Relaxed surfaces of MgB2C2 (Pnnm)

Miller indices refer to the conventional cell with roughly a = 4.6 Å, b = 7.2 Å, c = 2.8 Å. A slab's termination, or an adsorbate's site, needn't be the most stable one. Unless it was free, the lattice is the bulk crystal's, which may come from another functional.

A (001) slab (16 B, 16 C and 8 Mg atoms), relaxed in r2SCAN+rVV10:
40
Lattice="4.6109 0 0 0 7.1634 0 0 0 23.9983" pbc="T T F"
Mg 0 0 6.833
C 3.364 1.717 7.129
C 1.247 5.447 7.129
B 2.086 1.384 7.597
B 2.525 5.779 7.597
Mg 2.305 3.582 8.093
B 4.098 1.837 8.529
B 0.513 5.326 8.529
C 1.007 1.494 8.587
C 3.604 5.67 8.587
C 3.335 1.992 9.918
C 1.276 5.172 9.918
Mg 0 0 9.957
B 1.824 1.628 9.964
B 2.787 5.535 9.964
Mg 2.305 3.582 11.224
C 1.023 1.588 11.32
B 4.113 1.946 11.303
B 0.498 5.218 11.303
C 3.588 5.576 11.32
B 1.807 1.636 12.695
C 3.329 1.994 12.678
C 1.282 5.169 12.678
B 2.803 5.527 12.695
Mg 0 0 12.774
B 4.129 1.953 14.034
Mg 2.305 3.582 14.041
B 0.482 5.21 14.034
C 1.03 1.59 14.08
C 3.581 5.573 14.08
C 3.313 2.088 15.411
C 1.298 5.075 15.411
B 1.793 1.744 15.469
B 2.818 5.419 15.469
Mg 0 0 15.905
B 4.392 2.197 16.402
B 0.219 4.966 16.402
C 1.059 1.865 16.87
C 3.552 5.298 16.87
Mg 2.305 3.582 17.165

A (001) slab (24 B, 24 C and 12 Mg atoms), relaxed in r2SCAN+rVV10 with the first 20 atoms held:
60
Lattice="4.6109 0 0 0 7.1634 0 0 0 29.5287" pbc="T T F"
Mg 0 0 12.69
B 1.776 1.641 12.69
C 3.303 2.007 12.69
C 1.308 5.156 12.69
B 2.835 5.522 12.69
C 0.997 1.575 14.073
B 4.082 1.94 14.073
Mg 2.305 3.582 14.073
B 0.529 5.223 14.073
C 3.614 5.589 14.073
Mg 0 0 15.456
B 1.776 1.641 15.456
C 3.303 2.007 15.456
C 1.308 5.156 15.456
B 2.835 5.522 15.456
C 0.997 1.575 16.838
B 4.082 1.94 16.838
Mg 2.305 3.582 16.838
B 0.529 5.223 16.838
C 3.614 5.589 16.838
Mg 0 0 6.827
C 3.353 1.712 7.127
C 1.258 5.451 7.127
B 2.072 1.39 7.592
B 2.539 5.773 7.592
Mg 2.305 3.582 8.116
B 4.084 1.839 8.529
B 0.527 5.324 8.529
C 0.994 1.501 8.584
C 3.617 5.662 8.584
Mg 0 0 9.937
C 3.318 1.997 9.919
C 1.293 5.166 9.919
B 1.806 1.636 9.962
B 2.805 5.528 9.962
Mg 2.305 3.582 11.244
C 1.001 1.589 11.315
B 4.089 1.954 11.309
B 0.522 5.21 11.309
C 3.61 5.574 11.315
B 1.783 1.628 18.22
C 3.306 1.992 18.214
C 1.304 5.171 18.214
B 2.828 5.535 18.22
Mg 0 0 18.285
C 1.013 1.585 19.61
B 4.112 1.946 19.567
Mg 2.305 3.582 19.591
B 0.499 5.218 19.567
C 3.598 5.579 19.61
C 3.299 2.081 20.945
C 1.312 5.083 20.945
B 1.778 1.742 21
B 2.833 5.421 21
Mg 0 0 21.413
B 4.378 2.191 21.936
B 0.233 4.972 21.936
C 1.048 1.87 22.401
C 3.563 5.294 22.401
Mg 2.305 3.582 22.702
